Relaxed crystal structures

BiCo2BP2O10 (P21/m), relaxed in r2SCAN+U:
{"group": "P2_1/m", "cell": {"a": 5.064, "b": 11.292, "c": 6.441, "beta": 108.2}, "sites": [["Bi", "2e", 0.2478, 0.25, 0.0612], ["Co", "4f", 0.1453, 0.605, 0.6603], ["B", "2e", 0.4327, 0.25, 0.5145], ["P", "4f", 0.299, 0.5638, 0.214], ["O", "2e", 0.1438, 0.25, 0.3596], ["O", "2e", 0.6216, 0.25, 0.3859], ["O", "4f", 0.0959, 0.5465, 0.346], ["O", "4f", 0.145, 0.6245, 0.9954], ["O", "4f", 0.4323, 0.0524, 0.1788], ["O", "4f", 0.4569, 0.1441, 0.6554]]}

Li4Co3Fe(PO4)4 (Pm), relaxed in r2SCAN+U:
{"group": "Pm", "cell": {"a": 4.7, "b": 5.948, "c": 10.211, "beta": 90.08}, "sites": [["Li", "2c", 0, 0.2509, 0], ["Li", "2c", 0.5008, 0.2506, 0.4963], ["Co", "1a", 0.0202, 0, 0.7163], ["Co", "1a", 0.4794, 0, 0.2179], ["Co", "1b", 0.9798, 0.5, 0.2803], ["Fe", "1b", 0.5289, 0.5, 0.7786], ["P", "1a", 0.5825, 0, 0.9045], ["P", "1a", 0.9169, 0, 0.4033], ["P", "1b", 0.0859, 0.5, 0.5917], ["P", "1b", 0.4162, 0.5, 0.0949], ["O", "1a", 0.2404, 0, 0.4004], ["O", "1a", 0.2591, 0, 0.9005], ["O", "1a", 0.706, 0, 0.0444], ["O", "1a", 0.793, 0, 0.5432], ["O", "1b", 0.2118, 0.5, 0.4521], ["O", "1b", 0.2921, 0.5, 0.9551], ["O", "1b", 0.74, 0.5, 0.0978], ["O", "1b", 0.7619, 0.5, 0.592], ["O", "2c", 0.2199, 0.2938, 0.663], ["O", "2c", 0.2792, 0.2945, 0.166], ["O", "2c", 0.7202, 0.2043, 0.8331], ["O", "2c", 0.7793, 0.2052, 0.3322]]}
